Relaxed structures: F-43m GaAs(111)A on R-3m RbSmO2(10-14)

8 cells of GaAs(111)A on 4 of RbSmO2(10-14), with [10-1] along [20-2-1]; the film is strained by +3.2% and −3.6% in the plane and +0.2% along its normal. The learned potential PET-MAD placed the film on the substrate, for up to three pairs of terminations. DFT then relaxed up to 6 Å on each side of the interface, with the rest of the substrate held and the rest of the film rigid, and the same atoms of each slab alone.

The interface (56 As, 56 Ga, 56 O, 28 Rb and 28 Sm atoms), relaxed in r2SCAN+rVV10:
224
Lattice="0 7.7012 0 -14.2881 0 0 0 0 53.76" pbc="T T F"
Rb -14.279 5.52 7.089
Rb -10.707 5.52 7.089
Rb -7.135 5.52 7.089
Rb -3.563 5.52 7.089
O -12.505 0.279 7.34
O -8.933 0.279 7.34
O -5.361 0.279 7.34
O -1.789 0.279 7.34
Sm -10.719 1.642 7.581
Sm -7.147 1.642 7.581
Sm -3.575 1.642 7.581
Sm -0.003 1.642 7.581
O -12.502 3.217 7.685
O -8.93 3.217 7.685
O -5.358 3.217 7.685
O -1.786 3.217 7.685
O -10.716 1.851 9.737
O -7.144 1.851 9.737
O -3.572 1.851 9.737
O 0 1.851 9.737
Sm -12.504 3.369 9.944
Sm -8.932 3.369 9.944
Sm -5.36 3.369 9.944
Sm -1.788 3.369 9.944
Rb -12.498 7.115 9.958
Rb -8.926 7.115 9.958
Rb -5.354 7.115 9.958
Rb -1.782 7.115 9.958
O -10.717 4.831 10.228
O -7.145 4.831 10.228
O -3.573 4.831 10.228
O -0.001 4.831 10.228
O -12.502 3.377 12.259
O -8.93 3.377 12.259
O -5.358 3.377 12.259
O -1.786 3.377 12.259
Rb -10.716 1.074 12.499
Rb -7.144 1.074 12.499
Rb -3.572 1.074 12.499
Rb 0 1.074 12.499
Sm -10.716 4.925 12.499
Sm -7.144 4.925 12.499
Sm -3.572 4.925 12.499
Sm 0 4.925 12.499
O -12.502 6.472 12.738
O -8.93 6.472 12.738
O -5.358 6.472 12.738
O -1.786 6.472 12.738
O -10.716 5.033 14.872
O -7.144 5.033 14.872
O -3.572 5.033 14.872
O 0 5.033 14.872
Rb -12.502 2.731 15.111
Rb -8.93 2.731 15.111
Rb -5.358 2.731 15.111
Rb -1.786 2.731 15.111
Sm -12.502 6.581 15.111
Sm -8.93 6.581 15.111
Sm -5.358 6.581 15.111
Sm -1.786 6.581 15.111
O -10.716 0.428 15.351
O -7.144 0.428 15.351
O -3.572 0.428 15.351
O 0 0.428 15.351
O -12.502 6.69 17.484
O -8.93 6.69 17.484
O -5.358 6.69 17.484
O -1.786 6.69 17.484
Sm -10.716 0.537 17.724
Sm -7.144 0.537 17.724
Sm -3.572 0.537 17.724
Sm 0 0.537 17.724
Rb -10.716 4.387 17.724
Rb -7.144 4.387 17.724
Rb -3.572 4.387 17.724
Rb 0 4.387 17.724
O -12.502 2.085 17.963
O -8.93 2.085 17.963
O -5.358 2.085 17.963
O -1.786 2.085 17.963
O -10.721 0.647 20.079
O -7.13 0.631 20.087
O -3.578 0.635 20.085
O 0.001 0.655 20.09
Sm -8.951 2.149 20.341
Sm -12.507 2.191 20.331
Sm -5.355 2.161 20.317
Rb -12.52 6.027 20.263
Sm -1.765 2.162 20.36
Rb -5.387 6.043 20.379
Rb -8.94 6.064 20.441
Rb -1.748 6.058 20.436
O -10.675 3.726 20.6
O -7.15 3.739 20.679
O -0.033 3.724 20.657
O -3.556 3.763 20.679
O -5.327 2.225 22.584
O -12.485 2.308 22.631
O -8.972 2.241 22.667
O -1.766 2.251 22.696
O -12.486 5.281 22.793
Sm -7.166 3.627 22.944
Sm -10.782 3.828 22.925
Rb -10.835 7.691 22.943
Sm -3.539 3.666 22.959
Sm -14.187 3.844 22.982
Rb -3.743 7.614 22.955
Rb -0.016 0.062 23.102
Rb -7.151 0.012 23.238
O -8.863 5.323 23.416
O -1.797 5.374 23.383
O -5.366 4.984 23.555
Ga -8.916 5.604 25.345
Ga -1.741 5.803 25.294
Ga -5.533 4.488 25.457
Ga -1.851 1.85 25.826
As -6.503 2.122 25.843
Ga -8.932 2.176 25.842
Ga -12.695 0.144 26.042
As -13.762 2.338 25.974
As -10.525 3.934 26.031
As -13.644 5.619 25.975
As -3.244 7.651 25.999
As -10.193 0.055 26.093
As -3.128 3.946 26.106
As -6.739 6.405 26.162
Ga -6.718 2.126 28.349
Ga -13.903 5.901 28.413
Ga -3.141 0.077 28.454
Ga -13.905 2.101 28.479
Ga -10.325 3.979 28.483
Ga -6.822 5.947 28.508
Ga -10.274 0.104 28.57
Ga -3.206 3.974 28.57
As -0.822 0.135 29.299
As -7.953 0.22 29.336
As -11.564 2.049 29.304
As -4.415 2.007 29.287
As -7.992 3.986 29.307
As -0.855 4.01 29.32
As -11.575 5.894 29.315
As -4.455 5.913 29.315
Ga -8.023 0.143 31.755
Ga -0.879 0.143 31.755
Ga -11.595 2.069 31.755
Ga -4.451 2.069 31.755
Ga -8.023 3.994 31.755
Ga -0.879 3.994 31.755
Ga -11.595 5.919 31.755
Ga -4.451 5.919 31.755
As -12.824 0.144 32.576
As -5.68 0.144 32.576
As -9.252 2.07 32.576
As -2.108 2.07 32.576
As -12.824 3.995 32.576
As -5.68 3.995 32.576
As -9.252 5.92 32.576
As -2.108 5.92 32.576
Ga -12.786 0.143 35.023
Ga -5.642 0.143 35.023
Ga -9.214 2.069 35.023
Ga -2.07 2.069 35.023
Ga -12.786 3.994 35.023
Ga -5.642 3.994 35.023
Ga -9.214 5.919 35.023
Ga -2.07 5.919 35.023
As -10.443 0.144 35.844
As -3.299 0.144 35.844
As -14.015 2.07 35.844
As -6.871 2.07 35.844
As -10.443 3.995 35.844
As -3.299 3.995 35.844
As -14.015 5.92 35.844
As -6.871 5.92 35.844
Ga -10.405 0.143 38.291
Ga -3.261 0.143 38.291
Ga -13.977 2.069 38.291
Ga -6.833 2.069 38.291
Ga -10.405 3.994 38.291
Ga -3.261 3.994 38.291
Ga -13.977 5.919 38.291
Ga -6.833 5.919 38.291
As -8.061 0.144 39.112
As -0.917 0.144 39.112
As -11.633 2.07 39.112
As -4.489 2.07 39.112
As -8.061 3.995 39.112
As -0.917 3.995 39.112
As -11.633 5.92 39.112
As -4.489 5.92 39.112
Ga -8.023 0.143 41.559
Ga -0.879 0.143 41.559
Ga -11.595 2.069 41.559
Ga -4.451 2.069 41.559
Ga -8.023 3.994 41.559
Ga -0.879 3.994 41.559
Ga -11.595 5.919 41.559
Ga -4.451 5.919 41.559
As -12.842 0.138 42.308
As -5.698 0.15 42.307
As -9.262 2.07 42.318
As -12.842 4 42.307
As -5.698 3.988 42.308
As -2.118 5.92 42.318
As -2.111 2.069 42.551
As -9.255 5.92 42.551
Ga -12.964 0.01 44.726
Ga -5.821 0.274 44.724
Ga -9.161 2.067 44.748
Ga -5.82 3.861 44.726
Ga -12.965 4.124 44.724
Ga -2.017 5.918 44.748
Ga -2.141 2.075 45.184
Ga -9.285 5.926 45.184
As -3.465 0.053 45.596
As -10.615 0.241 45.603
As -10.609 3.903 45.596
As -3.471 4.092 45.603
As -13.957 2.066 45.664
As -6.813 5.916 45.664
As -6.977 2.068 45.848
As -14.121 5.918 45.848
Ga -11.737 2.077 46.856
Ga -4.593 5.928 46.856

The strained slab of F-43m GaAs(111)A alone (56 As and 56 Ga atoms), relaxed in r2SCAN+rVV10:
112
Lattice="0 7.7012 0 -14.2881 0 0 0 0 34.56" pbc="T T F"
Ga -12.842 0.075 6.818
Ga -1.808 1.87 6.827
Ga -8.953 2.129 6.827
Ga -5.698 3.926 6.819
Ga -8.953 5.721 6.827
Ga -1.809 5.98 6.827
As -10.308 0.075 6.934
As -3.361 0.075 6.86
As -6.587 1.683 6.876
As -13.73 2.319 6.876
As -10.505 3.926 6.86
As -3.163 3.925 6.934
As -13.731 5.534 6.876
As -6.586 6.169 6.876
Ga -10.314 0.079 9.434
Ga -3.16 0.079 9.351
Ga -13.878 2.019 9.357
Ga -6.733 1.99 9.356
Ga -10.305 3.93 9.351
Ga -3.17 3.929 9.434
Ga -13.877 5.84 9.356
Ga -6.734 5.87 9.357
As -7.973 0.08 10.232
As -0.821 0.079 10.211
As -11.55 2.018 10.224
As -4.406 1.991 10.223
As -7.966 3.93 10.211
As -0.829 3.93 10.232
As -11.55 5.841 10.223
As -4.406 5.869 10.224
Ga -8.007 0.082 12.666
Ga -0.863 0.082 12.666
Ga -11.579 2.007 12.666
Ga -4.435 2.007 12.666
Ga -8.007 3.933 12.666
Ga -0.863 3.933 12.666
Ga -11.579 5.858 12.666
Ga -4.435 5.858 12.666
As -12.808 0.083 13.487
As -5.664 0.083 13.487
As -9.236 2.008 13.487
As -2.092 2.008 13.487
As -12.808 3.934 13.487
As -5.664 3.934 13.487
As -9.236 5.859 13.487
As -2.092 5.859 13.487
Ga -12.77 0.082 15.935
Ga -5.626 0.082 15.935
Ga -9.198 2.007 15.935
Ga -2.054 2.007 15.935
Ga -12.77 3.933 15.935
Ga -5.626 3.933 15.935
Ga -9.198 5.858 15.935
Ga -2.054 5.858 15.935
As -10.427 0.083 16.756
As -3.282 0.083 16.756
As -13.999 2.008 16.756
As -6.854 2.008 16.756
As -10.427 3.934 16.756
As -3.282 3.934 16.756
As -13.999 5.859 16.756
As -6.854 5.859 16.756
Ga -10.388 0.082 19.203
Ga -3.244 0.082 19.203
Ga -13.96 2.007 19.203
Ga -6.816 2.007 19.203
Ga -10.388 3.933 19.203
Ga -3.244 3.933 19.203
Ga -13.96 5.858 19.203
Ga -6.816 5.858 19.203
As -8.045 0.083 20.024
As -0.901 0.083 20.024
As -11.617 2.008 20.024
As -4.473 2.008 20.024
As -8.045 3.934 20.024
As -0.901 3.934 20.024
As -11.617 5.859 20.024
As -4.473 5.859 20.024
Ga -8.007 0.082 22.471
Ga -0.863 0.082 22.471
Ga -11.579 2.007 22.471
Ga -4.435 2.007 22.471
Ga -8.007 3.933 22.471
Ga -0.863 3.933 22.471
Ga -11.579 5.858 22.471
Ga -4.435 5.858 22.471
As -12.826 0.076 23.22
As -5.682 0.088 23.219
As -9.246 2.008 23.23
As -12.826 3.939 23.219
As -5.682 3.927 23.22
As -2.102 5.859 23.23
As -2.094 2.008 23.462
As -9.238 5.858 23.462
Ga -5.804 0.212 25.636
Ga -5.803 3.799 25.638
Ga -12.948 4.063 25.636
Ga -12.947 7.65 25.638
Ga -9.144 2.006 25.659
Ga -2 5.856 25.659
Ga -2.125 2.014 26.096
Ga -9.269 5.864 26.096
As -10.599 0.18 26.514
As -10.592 3.842 26.508
As -3.454 4.03 26.514
As -3.448 7.692 26.508
As -13.941 2.004 26.576
As -6.797 5.855 26.576
As -6.961 2.006 26.759
As -14.105 5.857 26.759
Ga -11.721 2.015 27.768
Ga -4.577 5.866 27.768

The interface (56 As, 56 Ga, 56 O, 28 Rb and 28 Sm atoms), relaxed in r2SCAN+rVV10:
224
Lattice="0 7.7012 0 -14.2881 0 0 0 0 53.76" pbc="T T F"
Rb -14.279 5.52 6.867
Rb -10.707 5.52 6.867
Rb -7.135 5.52 6.867
Rb -3.563 5.52 6.867
O -12.505 0.279 7.118
O -8.933 0.279 7.118
O -5.361 0.279 7.118
O -1.789 0.279 7.118
Sm -10.719 1.642 7.359
Sm -7.147 1.642 7.359
Sm -3.575 1.642 7.359
Sm -0.003 1.642 7.359
O -12.502 3.217 7.463
O -8.93 3.217 7.463
O -5.358 3.217 7.463
O -1.786 3.217 7.463
O -10.716 1.851 9.515
O -7.144 1.851 9.515
O -3.572 1.851 9.515
O 0 1.851 9.515
Sm -12.504 3.369 9.722
Sm -8.932 3.369 9.722
Sm -5.36 3.369 9.722
Sm -1.788 3.369 9.722
Rb -12.498 7.115 9.736
Rb -8.926 7.115 9.736
Rb -5.354 7.115 9.736
Rb -1.782 7.115 9.736
O -10.717 4.831 10.006
O -7.145 4.831 10.006
O -3.573 4.831 10.006
O -0.001 4.831 10.006
O -12.502 3.377 12.037
O -8.93 3.377 12.037
O -5.358 3.377 12.037
O -1.786 3.377 12.037
Rb -10.716 1.074 12.277
Rb -7.144 1.074 12.277
Rb -3.572 1.074 12.277
Rb 0 1.074 12.277
Sm -10.716 4.925 12.277
Sm -7.144 4.925 12.277
Sm -3.572 4.925 12.277
Sm 0 4.925 12.277
O -12.502 6.472 12.516
O -8.93 6.472 12.516
O -5.358 6.472 12.516
O -1.786 6.472 12.516
O -10.716 5.033 14.65
O -7.144 5.033 14.65
O -3.572 5.033 14.65
O 0 5.033 14.65
Rb -12.502 2.731 14.889
Rb -8.93 2.731 14.889
Rb -5.358 2.731 14.889
Rb -1.786 2.731 14.889
Sm -12.502 6.581 14.889
Sm -8.93 6.581 14.889
Sm -5.358 6.581 14.889
Sm -1.786 6.581 14.889
O -10.716 0.428 15.129
O -7.144 0.428 15.129
O -3.572 0.428 15.129
O 0 0.428 15.129
O -12.502 6.69 17.262
O -8.93 6.69 17.262
O -5.358 6.69 17.262
O -1.786 6.69 17.262
Sm -10.716 0.537 17.502
Sm -7.144 0.537 17.502
Sm -3.572 0.537 17.502
Sm 0 0.537 17.502
Rb -10.716 4.387 17.502
Rb -7.144 4.387 17.502
Rb -3.572 4.387 17.502
Rb 0 4.387 17.502
O -12.502 2.085 17.741
O -8.93 2.085 17.741
O -5.358 2.085 17.741
O -1.786 2.085 17.741
O -7.156 0.64 19.849
O -10.715 0.629 19.864
O -0.011 0.642 19.861
O -3.58 0.653 19.87
Sm -12.503 2.144 20.111
Sm -8.932 2.123 20.114
Sm -5.381 2.164 20.093
Sm -1.793 2.16 20.14
Rb -8.93 6.044 20.138
Rb -12.528 6.065 20.14
Rb -5.373 6.074 20.099
Rb -1.791 6.089 20.166
O -10.692 3.682 20.415
O -7.204 3.699 20.398
O -3.575 3.745 20.384
O -0.01 3.742 20.42
O -12.535 2.3 22.37
O -5.365 2.331 22.352
O -1.809 2.356 22.46
O -8.826 2.13 22.607
Sm -3.695 3.811 22.644
Sm -14.237 3.783 22.67
Sm -10.793 3.898 22.682
Sm -7.124 3.925 22.665
O -5.386 5.323 22.72
O -8.96 5.26 22.753
Rb -3.663 0.174 22.931
O -12.522 5.291 22.853
O -1.697 5.481 22.875
Rb -10.832 7.552 22.959
Rb -7.019 7.621 23.131
Rb -14.224 0.092 23.166
As -9.184 2.078 24.496
As -2.207 5.603 24.658
Ga -12.325 1.971 25.706
Ga -5.073 2.051 25.688
Ga -8.762 0.295 26.444
Ga -8.718 3.723 26.396
Ga -1.569 3.94 26.428
Ga -1.629 7.452 26.459
Ga -12.378 5.773 26.829
As -9.913 5.831 26.945
Ga -5.308 5.812 26.902
As -2.81 1.88 26.974
As -13.563 0.12 27.123
As -6.367 0.244 27.075
As -6.385 3.713 27.149
As -13.528 3.718 27.182
As -10.22 2.012 27.305
As -2.964 5.699 27.477
Ga -2.839 1.923 29.496
Ga -9.986 5.785 29.549
Ga -13.579 0.013 29.6
Ga -6.429 0.007 29.582
Ga -13.572 3.845 29.631
Ga -6.426 3.859 29.619
Ga -9.99 1.934 29.695
Ga -2.842 5.781 29.841
As -11.235 0.005 30.447
As -4.091 0.005 30.447
As -7.663 1.93 30.447
As -0.519 1.93 30.447
As -11.235 3.855 30.447
As -4.091 3.855 30.447
As -7.663 5.781 30.447
As -0.519 5.781 30.447
Ga -11.197 0.004 32.894
Ga -4.053 0.004 32.894
Ga -7.625 1.929 32.894
Ga -0.481 1.929 32.894
Ga -11.197 3.854 32.894
Ga -4.053 3.854 32.894
Ga -7.625 5.78 32.894
Ga -0.481 5.78 32.894
As -8.854 0.005 33.715
As -1.71 0.005 33.715
As -12.426 1.93 33.715
As -5.282 1.93 33.715
As -8.854 3.855 33.715
As -1.71 3.855 33.715
As -12.426 5.781 33.715
As -5.282 5.781 33.715
Ga -8.816 0.004 36.163
Ga -1.672 0.004 36.163
Ga -12.388 1.929 36.163
Ga -5.244 1.929 36.163
Ga -8.816 3.854 36.163
Ga -1.672 3.854 36.163
Ga -12.388 5.78 36.163
Ga -5.244 5.78 36.163
As -13.617 0.005 36.983
As -6.473 0.005 36.983
As -10.045 1.93 36.983
As -2.901 1.93 36.983
As -13.617 3.855 36.983
As -6.473 3.855 36.983
As -10.045 5.781 36.983
As -2.901 5.781 36.983
Ga -13.579 0.004 39.431
Ga -6.435 0.004 39.431
Ga -10.007 1.929 39.431
Ga -2.863 1.929 39.431
Ga -13.579 3.854 39.431
Ga -6.435 3.854 39.431
Ga -10.007 5.78 39.431
Ga -2.863 5.78 39.431
As -11.235 0.005 40.252
As -4.091 0.005 40.252
As -7.663 1.93 40.252
As -0.519 1.93 40.252
As -11.235 3.855 40.252
As -4.091 3.855 40.252
As -7.663 5.781 40.252
As -0.519 5.781 40.252
Ga -11.272 0.018 42.71
Ga -7.705 1.932 42.7
Ga -0.528 1.932 42.705
Ga -11.272 3.843 42.711
Ga -4.128 3.869 42.71
Ga -7.672 5.782 42.705
Ga -0.561 5.782 42.7
Ga -4.128 7.694 42.711
As -1.796 0.028 43.533
As -12.504 1.931 43.511
As -5.351 1.931 43.529
As -1.796 3.836 43.532
As -8.94 3.879 43.533
As -12.495 5.782 43.529
As -5.36 5.781 43.511
As -8.94 7.687 43.532
Ga -5.92 1.928 45.919
Ga -13.064 5.778 45.919
Ga -8.722 0.377 45.952
Ga -12.526 1.931 45.961
Ga -8.72 3.481 45.951
Ga -1.578 4.228 45.952
Ga -5.382 5.782 45.961
Ga -1.576 7.332 45.951
As -13.747 0.068 47.046
As -10.239 1.93 47.034
As -13.748 3.791 47.05
As -6.603 3.919 47.046
As -3.095 5.781 47.034
As -6.604 7.641 47.05

The strained slab of F-43m GaAs(111)A alone (56 As and 56 Ga atoms), relaxed in r2SCAN+rVV10:
112
Lattice="0 7.7012 0 -14.2881 0 0 0 0 35.84" pbc="T T F"
As -7.687 1.863 6.628
As -0.543 5.713 6.628
Ga -8.726 0.132 8.232
Ga -5.592 1.862 8.213
Ga -8.727 3.592 8.232
Ga -1.582 3.983 8.231
Ga -12.736 5.712 8.213
Ga -1.583 7.442 8.232
As -2.946 1.863 8.763
As -10.091 5.713 8.764
Ga -12.403 1.861 9.155
Ga -5.259 5.712 9.155
As -10.052 1.861 9.378
As -13.679 3.807 9.4
As -6.535 3.767 9.4
As -2.907 5.712 9.378
As -13.679 7.617 9.4
As -6.534 7.658 9.4
Ga -2.972 1.865 11.489
Ga -10.116 5.715 11.489
Ga -10.107 1.865 11.8
Ga -13.656 3.776 11.817
Ga -6.512 3.804 11.818
Ga -2.963 5.715 11.8
Ga -6.512 7.626 11.818
Ga -13.656 7.655 11.818
As -7.764 1.865 12.557
As -0.62 1.865 12.557
As -11.336 3.79 12.557
As -4.192 3.79 12.557
As -7.764 5.715 12.557
As -0.62 5.715 12.557
As -11.336 7.641 12.557
As -4.192 7.641 12.557
Ga -7.726 1.864 15.004
Ga -0.581 1.864 15.004
Ga -11.298 3.789 15.004
Ga -4.154 3.789 15.004
Ga -7.726 5.714 15.004
Ga -0.581 5.714 15.004
Ga -11.298 7.64 15.004
Ga -4.154 7.64 15.004
As -12.526 1.865 15.825
As -5.382 1.865 15.825
As -8.954 3.79 15.825
As -1.81 3.79 15.825
As -12.526 5.715 15.825
As -5.382 5.715 15.825
As -8.954 7.641 15.825
As -1.81 7.641 15.825
Ga -12.488 1.864 18.272
Ga -5.344 1.864 18.272
Ga -8.916 3.789 18.272
Ga -1.772 3.789 18.272
Ga -12.488 5.714 18.272
Ga -5.344 5.714 18.272
Ga -8.916 7.64 18.272
Ga -1.772 7.64 18.272
As -10.145 1.865 19.093
As -3.001 1.865 19.093
As -13.717 3.79 19.093
As -6.573 3.79 19.093
As -10.145 5.715 19.093
As -3.001 5.715 19.093
As -13.717 7.641 19.093
As -6.573 7.641 19.093
Ga -10.107 1.864 21.541
Ga -2.963 1.864 21.541
Ga -13.679 3.789 21.541
Ga -6.535 3.789 21.541
Ga -10.107 5.714 21.541
Ga -2.963 5.714 21.541
Ga -13.679 7.64 21.541
Ga -6.535 7.64 21.541
As -7.764 1.865 22.361
As -0.62 1.865 22.361
As -11.336 3.79 22.361
As -4.192 3.79 22.361
As -7.764 5.715 22.361
As -0.62 5.715 22.361
As -11.336 7.641 22.361
As -4.192 7.641 22.361
Ga -7.805 1.867 24.81
Ga -0.628 1.866 24.815
Ga -11.373 3.778 24.821
Ga -4.228 3.803 24.82
Ga -7.772 5.717 24.815
Ga -0.661 5.717 24.81
Ga -4.229 7.629 24.821
Ga -11.372 7.654 24.82
As -12.605 1.865 25.621
As -5.451 1.866 25.639
As -9.04 3.813 25.643
As -1.896 3.771 25.642
As -12.595 5.717 25.639
As -5.461 5.716 25.621
As -9.04 7.621 25.642
As -1.896 7.664 25.643
Ga -6.02 1.862 28.028
Ga -13.164 5.713 28.028
Ga -8.822 0.312 28.062
Ga -12.626 1.866 28.071
Ga -8.82 3.416 28.061
Ga -1.678 4.163 28.062
Ga -5.482 5.717 28.071
Ga -1.676 7.266 28.061
As -10.339 1.865 29.144
As -3.195 5.716 29.144
As -13.847 0.003 29.155
As -13.848 3.725 29.16
As -6.703 3.853 29.155
As -6.705 7.576 29.16
